Relaxed structures: amorphous La52Hf33Nb15 oxide

A learned potential made each cell by melting and quenching, and DFT then relaxed it at 0 K.

A cell of the glass, with its volume free (Hf12La19Nb5O65), relaxed in r2SCAN+rVV10:
101
Lattice="11.5924 0 0 0 11.5924 0 0 0 11.5924" pbc="T T T"
Nb 6.442 1.293 0.114
La 8.827 7.272 0.166
La 2.817 2.885 0.534
O 10.362 0.846 0.614
O 2.329 7.921 0.608
La 3.882 10.008 0.627
La 5.986 4.863 0.848
O 1.066 4.94 0.877
O 8.101 3.875 0.961
Nb 0.537 8.665 0.975
Hf 9.412 10.637 1.083
O 3.744 5.389 1.344
O 7.914 0.818 1.46
O 5.499 2.353 1.493
O 7.143 6.756 1.539
O 1.114 1.101 1.653
O 10.353 8.827 1.842
O 1.596 10.035 1.91
O 10.677 3.488 2.008
O 4.57 8.254 2.098
O 4.032 11.582 2.346
Nb 0.094 5.329 2.375
O 9.842 5.874 2.367
Hf 3.156 6.933 2.359
O 0.936 7.194 2.631
O 7.991 10.126 2.553
Hf 11.051 1.582 2.671
O 3.025 2.484 2.862
Hf 8.711 4.158 2.851
O 10.181 11.374 3.042
Hf 2.178 0.105 3.204
O 6.723 4.156 3.215
La 6.65 8.337 3.203
Hf 4.83 1.738 3.323
Hf 8.134 0.357 3.489
O 9.123 2.227 3.595
O 0.863 4.656 3.897
O 6.294 0.554 4.154
O 0.686 1.445 4.239
La 11.051 9.207 4.183
O 3.535 6.52 4.312
O 1.393 10.394 4.549
O 3.458 0.716 4.762
O 4.882 3.177 4.867
O 8.655 4.686 4.871
O 6.59 6.529 4.874
O 5.201 8.947 4.955
La 2.492 3.006 5.137
Hf 6.467 4.384 5.244
O 10.872 7.117 5.235
O 8.833 9.032 5.176
O 8.803 0.375 5.548
La 1.42 6.407 5.685
Hf 4.861 7.248 5.873
La 8.845 6.788 5.986
La 9.535 2.707 6.065
La 5.111 11.036 6.051
O 7.255 3.053 6.54
La 1.14 0.043 6.581
O 10.906 10.007 6.633
Nb 8.926 10.415 6.611
O 1.776 4.501 6.651
O 3.071 7.466 6.805
O 5.701 5.454 7.037
O 7.143 9.998 6.96
O 11.322 1.944 7.116
O 2.676 1.766 7.396
O 3.178 10.382 7.394
O 9.561 4.744 7.573
O 5.42 8.118 7.697
O 5.68 0.52 8.142
O 9.772 7.517 8.274
La 1.222 3.187 8.512
Hf 3.416 8.637 8.453
O 9.107 10.612 8.493
La 6.189 2.799 8.62
O 0.451 5.538 8.845
Nb 10.244 5.826 8.882
Hf 5.805 6.418 8.947
La 3.6 0.422 9.17
O 1.599 8.328 9.151
La 11.141 9.432 9.169
O 0.842 11.472 9.245
La 6.895 9.882 9.366
O 4.068 6.947 9.674
O 7.175 7.516 9.871
O 4.335 9.81 9.867
O 6.19 4.749 9.981
O 2.743 3.994 10.15
O 7.676 1.855 10.356
O 9.569 5.275 10.517
La 2.045 6.193 10.529
O 5.007 2.009 10.593
O 0.382 2.402 10.7
Hf 0.667 0.488 11.183
O 11.377 7.551 11.195
O 8.657 9.603 11.189
O 2.665 0.452 11.319
La 9.672 2.929 11.25
O 11.417 10.189 11.514
O 6.021 11.124 11.458

A cell of the glass, with its volume free (Hf11La18Nb6O64), relaxed in r2SCAN+rVV10:
99
Lattice="11.3331 0 0 0 11.3331 0 0 0 11.3331" pbc="T T T"
O 2.097 3.429 0.205
Hf 5.473 0.921 0.328
O 5.079 3.042 0.259
La 5.121 7.333 0.303
O 6.527 10.569 0.305
O 7.346 7.995 0.443
Hf 8.944 6.868 0.685
O 7.56 1.803 0.935
Hf 3.732 4.444 0.884
O 1.476 0.904 1.056
Nb 1.045 6.579 1.115
O 10.493 2.449 1.231
O 8.636 4.872 1.169
Nb 9.251 1.003 1.271
O 2.956 6.322 1.303
O 5.296 5.471 1.791
O 1.331 8.326 1.84
O 10.587 6.704 1.927
O 0.931 4.834 1.961
Hf 1.462 2.65 2.129
O 4.698 0.732 2.208
La 6.795 3.791 2.177
O 4.711 8.637 2.24
O 9.248 10.681 2.224
La 6.906 9.495 2.443
O 3.403 3.331 2.551
La 2.777 10.307 2.618
O 8.412 7.697 2.847
La 10.092 4.328 3.094
La 10.55 8.839 3.064
O 8.987 1.857 3.3
O 2.25 1.219 3.487
La 3.806 6.859 3.743
O 0.367 2.933 3.763
Nb 4.128 1.804 3.869
O 6.063 2.344 3.973
O 0.856 10.121 3.979
O 7.84 4.552 4.079
O 6.619 10.91 4.249
Hf 7.757 1.097 4.63
La 11.308 0.871 4.691
O 3.343 8.975 4.669
O 5.606 6.338 4.944
La 8.17 6.639 5.037
O 4.081 0.442 5.12
O 1.704 6.555 5.11
O 3.771 3.121 5.212
O 10.388 5.216 5.328
O 10.254 8.504 5.484
O 9.156 11.192 5.557
O 7.313 8.664 5.737
La 5.847 4.155 5.787
La 5.241 9.744 5.932
La 1.37 8.972 6.063
Nb 0.682 5.428 6.216
O 7.438 2.129 6.327
O 10.301 2.273 6.396
O 1.107 0.1 6.541
Hf 8.867 9.488 6.659
O 1.331 3.813 6.888
La 3.006 1.739 7.045
O 7.913 4.948 6.971
Nb 9.059 3.308 7.234
O 3.996 8.332 7.447
O 5.264 2.713 7.608
O 0.141 6.396 7.71
O 4.741 11.327 7.734
O 7.421 10.602 7.831
O 2.768 5.851 7.857
Hf 6.503 1.082 7.964
O 5.494 5.346 8.015
O 8.805 7.615 7.99
La 10.863 0.639 8.439
O 10.127 4.193 8.446
O 9.972 9.764 8.424
Nb 4.195 6.767 8.511
O 1.077 8.811 8.544
O 8.555 2.074 8.6
Hf 7.532 6.086 8.72
O 1.717 0.31 9.088
Hf 10.743 7.852 9.075
O 3.193 2.78 9.234
La 3.17 9.911 9.176
La 1.368 4.509 9.273
O 6.169 7.441 9.324
Hf 5.213 3.605 9.462
O 6.112 1.604 9.799
O 0.314 2.398 9.82
O 7.094 4.33 9.796
O 3.534 7.795 10.018
O 9.026 6.046 10.135
La 8.043 9.669 10.083
O 4.145 5.22 10.295
La 9.23 3.524 10.534
Hf 2.099 1.556 10.586
O 0.59 6.474 10.622
O 3.757 0.237 10.882
O 9.457 0.363 10.857
O 9.912 8.386 10.904

A cell of the glass, with its volume free (Hf12La19Nb5O65), relaxed in r2SCAN+rVV10:
101
Lattice="11.3375 0 0 0 11.3375 0 0 0 11.3375" pbc="T T T"
O 9.354 4.852 0.084
O 4.456 6.326 0.101
O 10.953 2.672 0.163
O 1.088 5.444 0.243
O 6.967 6.926 0.247
La 8.614 2.358 0.261
O 1.377 8.036 0.252
O 4.377 0.579 0.67
La 8.254 9.414 0.712
O 7.11 0.445 0.762
La 2.703 9.908 0.875
O 1.172 0.314 1.405
O 4.624 3.29 1.432
La 10.884 6.453 1.586
La 5.826 5.27 1.792
Hf 5.61 1.597 2.01
O 7.101 3.049 2.249
O 9.469 1.95 2.394
O 4.229 8.618 2.441
O 0.414 8.815 2.633
O 9.308 10.418 2.6
O 9.16 7.818 2.73
O 9.042 5.331 2.875
O 6.236 10.796 3.003
La 0.034 1.031 3.291
Hf 8.844 3.445 3.461
O 0.914 5.99 3.46
O 2.022 2.15 3.627
O 4.175 5.863 3.654
Nb 10.224 9.133 3.69
O 6.461 7.814 3.837
Nb 5.113 9.546 3.794
O 4.927 1.618 3.904
O 3.493 10.552 3.931
La 2.178 7.787 4.004
O 6.716 5.23 4.157
Hf 8.316 6.644 4.329
O 10.662 3.164 4.473
La 1.445 4.135 4.607
La 7.947 0.122 4.703
O 10.282 10.873 4.761
Hf 3.07 1.018 4.915
Nb 5.324 6.6 4.929
O 8.056 2.481 5.011
O 9.012 8.416 5.162
O 0.314 8.739 5.224
O 4.317 8.216 5.307
La 5.735 3.244 5.411
O 9.486 5.594 5.604
O 1.23 0.451 5.75
O 6.293 10.198 5.702
O 3.272 2.75 6.038
O 2.195 6.534 6.097
O 4.891 5.34 6.34
O 6.925 6.796 6.33
Hf 11.126 10.323 6.557
O 3.759 11.177 6.564
La 9.617 3.519 6.734
La 11.24 6.763 6.762
O 6.284 1.582 6.897
O 8.946 10.948 6.936
O 7.354 4.031 7.165
O 0.519 4.284 7.161
La 7.9 8.732 7.395
Hf 5.51 11.122 7.413
La 2.94 4.709 7.561
O 10.341 8.691 7.629
La 3.336 8.378 7.658
O 1.479 9.656 7.651
Hf 6.286 5.57 7.988
La 2.146 0.572 8.154
O 11.073 0.224 8.323
O 5.534 9.314 8.322
O 5.053 3.744 8.472
Hf 6.778 2.608 8.654
O 9.741 5.825 8.813
O 4.626 6.58 8.774
Hf 9.123 0.179 8.907
O 8.863 2.308 8.922
O 1.496 7.02 8.908
O 7.023 0.377 8.962
O 4.401 0.616 9.134
O 7.107 7.166 9.093
O 8.729 9.678 9.59
O 7.241 4.673 9.679
La 0.024 8.907 9.736
O 2.653 4.691 9.785
O 1.65 2.135 9.86
La 0.21 4.196 9.932
Nb 8.569 6.083 10.279
Nb 5.493 7.645 10.349
O 3.676 8.447 10.278
O 1.554 10.667 10.286
Hf 5.784 0.055 10.599
O 6.186 2.237 10.573
La 3.876 2.89 10.609
Hf 2.497 6.61 10.646
O 9.888 0.245 10.892
Hf 0.447 0.915 11.033
O 9.631 7.566 11.077
O 6.01 9.398 11.081

A cell of the glass, with its volume free (Hf12La19Nb5O65), relaxed in r2SCAN+rVV10:
101
Lattice="11.3726 0 0 0 11.3726 0 0 0 11.3726" pbc="T T T"
O 5.349 3.522 0.142
Nb 6.418 1.931 0.298
O 9.739 6.278 0.323
Hf 7.865 6.892 0.453
O 5.625 7.204 0.509
La 0.49 6.88 0.95
O 7.829 8.896 0.887
O 7.847 4.697 1.23
Nb 3.812 7.702 1.23
O 8.108 1.948 1.329
O 4.472 9.535 1.271
O 3.373 5.834 1.368
Hf 9.444 9.928 1.545
O 1.502 1.472 1.731
La 2.169 3.657 1.707
O 5.359 1.286 1.758
O 11.231 10.679 2.149
O 10.465 3.441 2.201
La 5.611 5.167 2.172
La 3.403 0.009 2.319
Nb 8.506 3.452 2.511
O 7.537 6.865 2.608
O 2.205 8.151 2.571
O 9.98 8.248 2.708
La 6.375 9.014 2.738
O 8.333 10.833 2.843
O 1.097 5.428 2.879
O 4.741 7.292 3.115
O 6.735 3.366 3.341
O 3.826 4.155 3.407
La 10.991 1.165 3.483
O 9.034 5.026 3.756
O 5.136 10.677 3.825
La 6.903 0.946 3.888
Hf 11.047 4.599 4.019
La 0.47 9.079 3.971
O 8.983 2.308 4.121
Hf 8.917 7.076 4.103
O 1.009 3.018 4.169
La 2.881 6.418 4.179
O 3.874 1.648 4.394
O 1.534 0.092 4.576
O 10.96 6.678 4.627
O 7.615 8.498 4.858
Nb 4.729 3.379 5.026
O 5.647 5.079 5.032
Hf 2.142 1.924 5.53
O 10.151 10.05 5.563
O 4.001 8.493 5.793
O 6.151 2.387 5.851
La 8.006 4.079 5.882
O 10.611 4.305 5.966
O 7.148 11.079 6.024
O 8.503 6.421 6.126
O 1.31 8.603 6.115
La 4.547 10.757 6.065
O 3.301 3.532 6.154
La 5.872 7.068 6.183
O 2.543 6.283 6.494
Hf 8.405 9.616 6.498
O 0.338 1.707 6.591
La 0.66 10.719 6.966
O 2.856 0.79 7.051
La 11.332 6.469 7.063
O 8.86 2.605 7.399
Nb 2.889 7.907 7.404
O 7.124 8.315 7.633
Hf 10.789 3.094 7.676
O 6.672 5.305 7.782
O 9.817 8.164 7.942
O 0.966 4.392 8.093
La 7.194 1.2 8.203
O 5.367 10.824 8.245
O 4.542 7.712 8.3
O 2.635 9.765 8.262
Hf 8.237 6.615 8.407
O 8.581 10.579 8.355
O 9.694 5.206 8.517
O 5.25 2.59 8.63
O 1.492 7.471 8.737
O 0.095 10.509 9.173
La 3.708 0.914 9.288
Hf 5.813 4.298 9.477
O 3.982 5.036 9.541
O 10.774 2.47 9.628
La 5.962 9.135 9.622
Hf 9.705 9.47 9.639
Hf 2.135 4.379 9.664
O 8.188 8.042 9.992
Hf 1.581 9.227 9.967
O 7.445 2.86 10.135
O 7.406 5.668 10.163
O 2.312 2.536 10.323
O 6.017 0.503 10.557
La 9.436 4.141 10.645
O 11.185 8.684 10.942
O 2.303 10.903 10.874
La 0.339 0.834 11.098
O 9.554 10.886 11.131
O 1.034 4.897 11.23
O 2.547 7.964 11.217

A cell of the glass, with its volume free (Hf12La18Nb6O66), relaxed in r2SCAN+rVV10:
102
Lattice="11.5601 0 0 0 11.5601 0 0 0 11.5601" pbc="T T T"
O 5.374 10.592 0.106
O 0.546 8.114 0.193
Hf 10.248 8.861 0.332
O 8.155 9.186 0.692
O 0.419 1.713 0.822
O 6.836 1.648 1.064
O 10.637 10.667 1.052
O 0.856 4.443 1.308
O 3.27 7.931 1.399
O 2.671 10.637 1.388
O 4.749 4.351 1.463
O 9.788 4.054 1.595
O 7.666 5.862 1.603
O 9.778 7.251 1.566
Hf 4.453 9.7 1.57
Nb 4.597 6.376 1.737
O 5.756 8.069 1.855
O 3.719 1.792 1.961
Hf 2.827 3.627 2.021
La 8.28 11.476 2.048
Nb 11.352 2.949 2.088
Hf 7.718 7.911 2.16
La 0.956 7.295 2.37
O 2.903 5.721 2.48
La 0.876 11.335 2.705
O 10.118 1.558 2.805
Hf 9.322 5.471 2.949
O 5.185 10.7 3.119
La 5.61 2.342 3.24
O 1.275 2.521 3.186
O 8.256 9.486 3.31
O 5.456 6.04 3.551
O 0.289 9.299 3.646
O 10.672 6.619 3.859
O 3.548 3.539 3.958
O 8.09 4.129 3.989
O 8.113 6.886 4.025
O 7.697 1.294 4.105
O 10.681 4.082 4.085
Hf 9.285 2.471 4.502
O 1.595 6.758 4.582
O 2.36 11.299 4.551
Hf 6.883 5.547 4.939
Hf 4.309 10.69 4.894
La 3.58 5.737 5.054
La 9.468 8.63 5.096
O 3.743 8.683 5.074
O 4.743 1.11 5.239
O 11.249 1.391 5.301
La 2.444 2.11 5.331
O 5.699 3.925 5.323
Hf 0.092 5.686 5.372
La 1.506 8.991 5.641
O 1.653 4.404 5.884
O 11.28 7.58 6.247
O 5.76 10.207 6.265
O 9.202 10.842 6.25
O 9.031 2.113 6.437
O 5.779 6.473 6.441
La 6.952 0.548 6.577
Nb 10.565 0.437 6.765
O 7.708 4.805 6.788
O 8.644 7.657 7.065
O 3.052 10.454 7.108
O 0.416 10.844 7.191
Nb 5.667 3.992 7.26
O 11.224 5.186 7.306
O 3.766 4.088 7.378
O 2.647 6.813 7.381
La 4.617 8.47 7.384
O 6.077 2.345 7.763
Hf 1.868 4.984 7.925
Hf 7.374 6.491 8.034
La 9.773 3.605 8.227
O 10.352 1.239 8.458
La 10.656 7.387 8.51
Nb 1.997 10.346 8.679
O 1.094 3.291 8.801
O 1.018 8.791 8.838
O 6.065 5.026 8.856
O 6.353 7.986 8.893
O 6.934 0.155 9.128
O 8.86 5.842 9.277
O 3.426 9.492 9.586
O 2.782 5.189 9.807
O 0.488 5.885 9.8
O 1.481 0.139 9.884
O 9.689 9.059 10.021
O 7.793 2.941 10.099
La 7.234 9.696 10.169
O 5.105 1.861 10.455
La 2.439 7.474 10.49
O 10.562 3.408 10.56
Hf 0.95 4.08 10.62
La 4.661 4.206 10.595
La 10.728 0.711 10.669
Nb 6.94 1.401 10.672
O 8.489 0.23 11.207
La 8.587 4.766 11.324
O 4.739 6.422 11.429
La 3.306 0.799 11.456
O 2.64 3.164 11.487

A cell of the glass, with its volume free (Hf12La19Nb5O65), relaxed in r2SCAN+rVV10:
101
Lattice="11.4454 0 0 0 11.4454 0 0 0 11.4454" pbc="T T T"
O 2.803 11.425 0.058
La 4.647 1.73 0.183
O 0.645 4.168 0.296
O 10.897 8.884 0.324
Hf 6.719 9.887 0.317
La 0.62 1.722 0.637
O 9.999 0.423 0.819
Nb 9.119 7.462 0.923
O 2.235 8.729 1.017
O 4.66 6.235 1.132
O 7.209 7.582 1.146
O 4.918 9.338 1.066
O 8.827 5.496 1.216
O 6.657 2.552 1.286
O 10.04 3.097 1.423
O 11.058 6.622 1.52
La 2.772 4.834 1.575
Nb 3.181 10.171 1.697
O 2.512 2.398 1.921
Nb 10.729 4.816 2.067
O 7.538 10.559 2.061
La 8.478 1.396 2.426
La 6.781 4.548 2.365
O 4.254 0.381 2.507
O 1.673 11.044 2.538
La 0.279 8.883 2.591
O 9.366 8.296 2.672
La 5.264 7.511 2.874
O 0.898 4.5 2.965
O 4.425 4.802 3.397
O 3.612 9.233 3.417
O 10.18 10.794 3.473
Hf 2.66 1.27 3.643
O 9.862 4.664 3.705
Hf 8.414 9.727 3.764
O 7.393 3.055 4.142
O 6.909 6.097 4.311
O 6.649 8.913 4.327
O 0.756 1.304 4.372
O 7.664 0.112 4.459
La 5.329 10.946 4.482
O 0.628 7.84 4.587
O 3.048 2.921 4.895
La 0.174 3.442 4.897
O 9.658 1.816 5.122
Nb 3.746 4.894 5.146
O 3.186 0.079 5.188
Hf 10.866 0.088 5.19
O 4.011 6.837 5.151
La 8.454 4.933 5.585
O 1.892 5.157 5.55
La 2.614 9.078 5.69
O 9.404 9.417 5.66
Hf 7.55 1.745 5.755
O 5.573 1.291 6.034
O 0.534 10.002 5.953
La 6.075 7.51 6.187
Hf 11.02 8.083 6.268
O 10.598 6.025 6.369
O 4.961 4.47 6.515
O 4.766 9.478 6.567
O 7.655 3.248 7.125
O 10.426 0.347 7.239
La 3.718 2.066 7.181
O 0.229 3.258 7.236
Hf 0.925 5.405 7.332
O 7.642 0.363 7.365
O 7.462 6.037 7.358
O 1.193 7.432 7.435
O 7.42 9.009 7.646
Hf 9.054 10.259 7.611
O 1.755 0.535 7.904
O 2.581 4.427 8.132
O 10.272 8.735 8.244
Hf 6.231 4.508 8.315
Hf 0.049 1.649 8.408
La 5.737 10.564 8.35
O 5.503 2.719 8.882
O 3.987 0.487 9.181
O 0.235 5.331 9.238
O 5.527 6.211 9.162
La 7.712 7.4 9.311
La 7.737 1.776 9.36
O 2.587 9.339 9.385
O 8.82 11.006 9.474
O 10.037 2.261 9.646
Nb 2.306 11.141 9.573
O 7.702 4.293 9.698
O 1.435 2.272 9.874
Hf 1.996 4.278 10.026
La 0.518 7.659 9.979
O 6.015 8.942 10.028
O 0.339 11.27 10.085
La 9.819 4.439 10.51
O 9.654 6.824 10.537
O 2.277 6.222 10.722
La 4.226 7.463 10.699
O 6.396 0.178 10.835
Hf 10.076 10.515 10.921
O 3.58 3.73 11.129
O 8.518 9.099 11.191
